Relaxed surfaces of Ba4Zn3Ga5 (P-6m2)

Miller indices refer to the conventional cell with roughly a = 4.4 Å, c = 20.8 Å. A slab's termination, or an adsorbate's site, needn't be the most stable one. Unless it was free, the lattice is the bulk crystal's, which may come from another functional.

A (10-14) slab (16 Ba, 20 Ga and 12 Zn atoms, net moment 0.4 μB), relaxed in r2SCAN with the first 24 atoms held:
48
Lattice="4.4024 0 0 0 25.5611 0 0 0 26.0032" pbc="T T F"
Ga 2.201 2.924 10.961
Ga 0 9.312 10.96
Zn 2.201 15.704 10.961
Ga 0 22.096 10.963
Ba 0 5.745 11.475
Ba 2.201 12.125 11.468
Ba 0 18.525 11.475
Ba 2.201 24.906 11.468
Ga 0 2.165 11.981
Zn 2.201 8.552 11.978
Ga 0 14.946 11.981
Zn 2.201 21.34 11.984
Ga 0 0.649 14.021
Ga 2.201 7.037 14.019
Zn 0 13.429 14.021
Ga 2.201 19.822 14.022
Ba 2.201 3.47 14.534
Ba 0 9.851 14.527
Ba 2.201 16.25 14.534
Ba 0 22.631 14.527
Zn 0 6.277 15.038
Ga 2.201 12.671 15.041
Zn 0 19.065 15.043
Ga 2.201 25.452 15.041
Ga 0 5.283 8.206
Ga 2.201 11.594 8.188
Zn 0 17.913 8.169
Ga 2.201 24.361 8.181
Ba 0 1.657 8.316
Ba 2.201 8.053 8.336
Ba 0 14.432 8.357
Ba 2.201 20.845 8.413
Ga 2.201 4.333 8.809
Zn 0 10.775 8.864
Ga 2.201 17.229 8.909
Zn 0 23.541 8.853
Ga 0 4.746 17.102
Zn 2.201 11.233 17.142
Ga 0 17.538 17.099
Ga 2.201 24.063 17.198
Ba 0 1.15 17.616
Ba 2.201 7.553 17.622
Ba 0 13.928 17.59
Ba 2.201 20.344 17.64
Zn 2.201 4.088 17.841
Ga 0 10.403 17.808
Zn 2.201 16.861 17.838
Ga 0 23.103 17.797

A (0001) slab (8 Ba, 10 Ga and 6 Zn atoms, net moment 0.1 μB), relaxed in r2SCAN with the first 14 atoms held:
24
Lattice="4.4024 0 0 0 7.6252 0 0 0 36.3133" pbc="T T F"
Ba 0 0 13.04
Ba 2.201 3.813 13.04
Zn 2.201 1.271 15.603
Ga 0 2.542 15.601
Zn 0 5.083 15.603
Ga 2.201 6.354 15.601
Ba 0 0 18.156
Ba 2.201 3.813 18.156
Ga 2.201 1.271 20.727
Ga 0 2.542 20.727
Ga 0 5.083 20.727
Ga 2.201 6.354 20.727
Ba 0 0 23.297
Ba 2.201 3.813 23.297
Ba 0 7.622 8.369
Ga 2.201 1.306 10.451
Zn 0 2.594 10.546
Zn 2.201 6.31 10.488
Ga 0 5.08 10.623
Ga 2.201 6.362 25.722
Zn 2.201 1.22 25.78
Zn 0 5.13 25.848
Ga 0 2.506 25.868
Ba 2.201 3.809 27.954

A (10-13) slab (16 Ba, 20 Ga and 12 Zn atoms, net moment 0.7 μB), relaxed in r2SCAN with the first 19 atoms held:
48
Lattice="4.4024 0 0 2.2012 23.4866 0 0 0 29.3994" pbc="T T F"
Ba 2.201 17.529 12.198
Ga 4.402 20.392 12.34
Ga 2.201 8.339 12.895
Ba 4.402 11.203 13.037
Zn 2.201 14.052 13.17
Ga 4.402 2.006 13.729
Ba 2.201 4.857 13.863
Ga 4.402 7.72 14.005
Zn 4.402 19.154 14.56
Ba 2.201 22.018 14.701
Zn 2.201 1.389 14.84
Ga 2.201 12.816 15.391
Ba 4.402 15.672 15.528
Ga 2.201 18.535 15.67
Ga 4.402 6.483 16.225
Ba 2.201 9.346 16.367
Zn 4.402 12.196 16.5
Ga 2.201 0.149 17.059
Ba 4.402 3 17.193
Ba 4.402 2.272 8.242
Zn 4.402 22.937 8.243
Ba 4.402 19.459 8.811
Ga 2.201 16.601 9
Ga 2.201 22.309 9.042
Ba 2.201 13.072 9.573
Zn 4.402 15.858 9.732
Ga 4.402 10.302 9.848
Ga 2.201 3.82 10.359
Ba 4.402 6.709 10.411
Ga 2.201 9.441 10.573
Zn 2.201 20.965 11.187
Ba 2.201 0.383 11.494
Zn 4.402 3.275 11.513
Ga 4.402 14.604 11.936
Ga 2.201 5.959 17.386
Zn 2.201 17.304 17.886
Ba 4.402 20.109 18.165
Zn 2.201 23.1 18.185
Ga 4.402 10.962 18.74
Ga 4.402 16.618 18.689
Ba 2.201 13.79 18.912
Zn 2.201 10.404 19.556
Ga 2.201 4.827 19.662
Ba 4.402 7.501 19.757
Ga 4.402 3.969 20.377
Ga 2.201 22.001 20.403
Ba 2.201 1.27 20.605
Zn 4.402 21.484 21.282

A (11-28) slab (28 Ba, 35 Ga and 21 Zn atoms, net moment 2.3 μB), relaxed in r2SCAN:
84
Lattice="7.6252 0 0 0 27.035 0 0 0 25.8291" pbc="T T F"
Ba 0.1 23.464 7.824
Ba 7.569 3.175 7.862
Ba 7.524 9.861 7.92
Ba 7.5 16.675 7.876
Ga 6.334 6.612 8.061
Ga 1.21 20.168 8.108
Ga 6.448 26.904 8.065
Ga 6.327 13.387 8.156
Zn 6.398 19.832 8.246
Zn 1.265 26.63 8.214
Ga 1.1 6.323 8.335
Zn 1.132 13.033 8.272
Ba 3.875 1.588 9.53
Ba 3.783 8.33 9.534
Ba 3.706 15.094 9.539
Zn 2.415 18.461 9.506
Ba 3.851 21.865 9.501
Zn 5.21 25.23 9.474
Ga 2.67 4.928 9.599
Ga 5.203 5.004 9.65
Ga 2.629 11.626 9.62
Zn 5.103 11.724 9.575
Ga 4.891 18.394 9.566
Ga 2.729 25.194 9.577
Ga 1.176 16.943 11.143
Zn 6.24 16.934 11.138
Zn 1.351 23.693 11.097
Ga 6.421 23.667 11.074
Ga 1.334 3.49 11.201
Ga 6.423 3.463 11.22
Zn 1.282 10.207 11.199
Ga 6.344 10.221 11.208
Ba 0.078 0.138 11.331
Ba 7.562 13.674 11.405
Ba 7.619 20.417 11.359
Ba 7.62 6.97 11.489
Ga 2.643 2.047 12.915
Ga 5.141 2.047 12.915
Ba 3.768 12.202 12.94
Zn 2.474 15.565 12.915
Ga 4.967 15.565 12.915
Ba 3.768 18.928 12.889
Ga 2.597 22.297 12.879
Zn 5.081 22.284 12.857
Ba 3.886 25.641 12.859
Ba 3.886 5.489 12.97
Ga 2.597 8.833 12.95
Zn 5.081 8.846 12.972
Ba 7.62 24.16 14.34
Ba 7.562 17.456 14.424
Ba 0.078 3.956 14.498
Ba 7.619 10.713 14.47
Ga 1.334 0.605 14.628
Ga 6.423 0.632 14.61
Zn 1.282 20.923 14.63
Ga 6.344 20.909 14.622
Zn 1.351 7.436 14.732
Ga 1.176 14.187 14.686
Zn 6.24 14.196 14.691
Ga 6.421 7.463 14.755
Ga 2.629 19.504 16.209
Ga 5.203 26.126 16.179
Ga 2.67 26.202 16.23
Ba 3.875 2.506 16.299
Ga 2.729 5.935 16.252
Ba 3.851 9.265 16.329
Zn 2.415 12.668 16.323
Ga 4.891 12.736 16.263
Ba 3.706 16.036 16.29
Zn 5.103 19.406 16.254
Ba 3.783 22.799 16.295
Zn 5.21 5.9 16.355
Ga 1.1 24.807 17.494
Zn 1.265 4.5 17.615
Zn 6.398 11.298 17.583
Zn 1.132 18.097 17.557
Ga 1.21 10.962 17.721
Ga 6.327 17.743 17.673
Ga 6.448 4.226 17.764
Ga 6.334 24.518 17.769
Ba 7.524 21.269 17.909
Ba 7.569 0.919 17.967
Ba 0.1 7.666 18.005
Ba 7.5 14.455 17.954
